Relaxed structures: Cs2TeCl4I2

In Cs2TeCl4I2, every Cs atom was replaced by K, Rb or Tl. Each began in the structure of Cs2TeCl4I2, and the atoms and the lattice relaxed within its symmetry.

Cs2TeCl4I2 (I4/m), relaxed in vdW-DF3-opt1 (Quantum ESPRESSO):
{"group": "I4/m", "cell": {"a": 7.874, "c": 10.087}, "sites": [["Cl", "8h", 0.2304, 0.2305, 0], ["Cs", "4d", 0, 0.5, 0.25], ["I", "4e", 0, 0, 0.2908], ["Te", "2a", 0, 0, 0]]}

Cs2TeCl4I2 (I4/m), relaxed in r2SCAN (VASP):
{"group": "I4/m", "cell": {"a": 8.031, "c": 10.495}, "sites": [["Cl", "8h", 0.2245, 0.226, 0], ["Cs", "4d", 0, 0.5, 0.25], ["I", "4e", 0, 0, 0.2805], ["Te", "2a", 0, 0, 0]]}

Cs2TeCl4I2 (I4/m), relaxed in sX-LDA (VASP):
{"group": "I4/m", "cell": {"a": 7.767, "c": 10.036}, "sites": [["Cl", "8h", 0.2262, 0.7683, 0], ["Cs", "4d", 0, 0.5, 0.25], ["I", "4e", 0, 0, 0.2871], ["Te", "2a", 0, 0, 0]]}

Cs2TeCl4I2 (I4/m), relaxed in HSE06 (VASP):
{"group": "I4/m", "cell": {"a": 8.072, "c": 10.781}, "sites": [["Cl", "8h", 0.2136, 0.2314, 0], ["Cs", "4d", 0, 0.5, 0.25], ["I", "4e", 0, 0, 0.2714], ["Te", "2a", 0, 0, 0]]}

K2TeCl4I2 (I4/m), relaxed in r2SCAN (VASP):
{"group": "I4/m", "cell": {"a": 7.604, "c": 10.8}, "sites": [["Cl", "8h", 0.1446, 0.6969, 0], ["I", "4e", 0, 0, 0.2729], ["K", "4d", 0, 0.5, 0.25], ["Te", "2a", 0, 0, 0]]}

K2TeCl4I2 (I4/m), relaxed in sX-LDA (VASP):
{"group": "I4/m", "cell": {"a": 7.322, "c": 10.499}, "sites": [["Cl", "8h", 0.1531, 0.6931, 0], ["I", "4e", 0, 0, 0.2751], ["K", "4d", 0, 0.5, 0.25], ["Te", "2a", 0, 0, 0]]}

K2TeCl4I2 (I4/m), relaxed in HSE06 (VASP):
{"group": "I4/m", "cell": {"a": 7.839, "c": 10.692}, "sites": [["Cl", "8h", 0.1289, 0.7027, 0], ["I", "4e", 0, 0, 0.2737], ["K", "4d", 0, 0.5, 0.25], ["Te", "2a", 0, 0, 0]]}

Rb2TeCl4I2 (I4/m), relaxed in PBEsol (VASP):
{"group": "I4/m", "cell": {"a": 7.654, "c": 10.745}, "sites": [["Cl", "8h", 0.1666, 0.7117, 0], ["I", "4e", 0, 0, 0.2727], ["Rb", "4d", 0, 0.5, 0.25], ["Te", "2a", 0, 0, 0]]}

Rb2TeCl4I2 (I4/m), relaxed in sX-LDA (VASP):
{"group": "I4/m", "cell": {"a": 7.459, "c": 10.586}, "sites": [["Cl", "8h", 0.1706, 0.7093, 0], ["I", "4e", 0, 0, 0.2733], ["Rb", "4d", 0, 0.5, 0.25], ["Te", "2a", 0, 0, 0]]}

Rb2TeCl4I2 (I4/m), relaxed in HSE06 (VASP):
{"group": "I4/m", "cell": {"a": 7.899, "c": 11.008}, "sites": [["Cl", "8h", 0.148, 0.7145, 0], ["I", "4e", 0, 0, 0.2664], ["Rb", "4d", 0, 0.5, 0.25], ["Te", "2a", 0, 0, 0]]}

Tl2TeCl4I2 (I4/m), relaxed in vdW-DF3-opt1 (Quantum ESPRESSO):
{"group": "I4/m", "cell": {"a": 7.14, "c": 11.054}, "sites": [["Cl", "8h", 0.1784, 0.6895, 0], ["I", "4e", 0, 0, 0.2671], ["Te", "2a", 0, 0, 0], ["Tl", "4d", 0, 0.5, 0.25]]}

Tl2TeCl4I2 (I4/m), relaxed in r2SCAN (VASP):
{"group": "I4/m", "cell": {"a": 7.376, "c": 11.154}, "sites": [["Cl", "8h", 0.1667, 0.6972, 0], ["I", "4e", 0, 0, 0.265], ["Te", "2a", 0, 0, 0], ["Tl", "4d", 0, 0.5, 0.25]]}

Tl2TeCl4I2 (I4/m), relaxed in sX-LDA (VASP):
{"group": "I4/m", "cell": {"a": 7.133, "c": 10.892}, "sites": [["Cl", "8h", 0.1756, 0.6955, 0], ["I", "4e", 0, 0, 0.2664], ["Te", "2a", 0, 0, 0], ["Tl", "4d", 0, 0.5, 0.25]]}

Tl2TeCl4I2 (I4/m), relaxed in HSE06 (VASP):
{"group": "I4/m", "cell": {"a": 7.523, "c": 11.224}, "sites": [["Cl", "8h", 0.1581, 0.7027, 0], ["I", "4e", 0, 0, 0.2617], ["Te", "2a", 0, 0, 0], ["Tl", "4d", 0, 0.5, 0.25]]}

Rb2TeCl4I2 (I4/m), held on the lattice of Cs2TeCl4I2, relaxed in PBEsol (VASP):
{"group": "I4/m", "cell": {"a": 7.908, "c": 10.291}, "sites": [["Cl", "8h", 0.1614, 0.7205, 0], ["I", "4e", 0, 0, 0.2843], ["Rb", "4d", 0, 0.5, 0.25], ["Te", "2a", 0, 0, 0]]}

Rb2TeCl4I2 (I4/m), held on the lattice of Cs2TeCl4I2, relaxed in r2SCAN (VASP):
{"group": "I4/m", "cell": {"a": 8.032, "c": 10.494}, "sites": [["Cl", "8h", 0.1543, 0.7209, 0], ["I", "4e", 0, 0, 0.2811], ["Rb", "4d", 0, 0.5, 0.25], ["Te", "2a", 0, 0, 0]]}

Rb2TeCl4I2 (I4/m), held on the lattice of Cs2TeCl4I2, relaxed in sX-LDA (VASP):
{"group": "I4/m", "cell": {"a": 7.769, "c": 10.02}, "sites": [["Cl", "8h", 0.165, 0.721, 0], ["I", "4e", 0, 0, 0.2883], ["Rb", "4d", 0, 0.5, 0.25], ["Te", "2a", 0, 0, 0]]}

Rb2TeCl4I2 (I4/m), held on the lattice of Cs2TeCl4I2, relaxed in HSE06 (VASP):
{"group": "I4/m", "cell": {"a": 8.073, "c": 10.776}, "sites": [["Cl", "8h", 0.1409, 0.7181, 0], ["I", "4e", 0, 0, 0.272], ["Rb", "4d", 0, 0.5, 0.25], ["Te", "2a", 0, 0, 0]]}
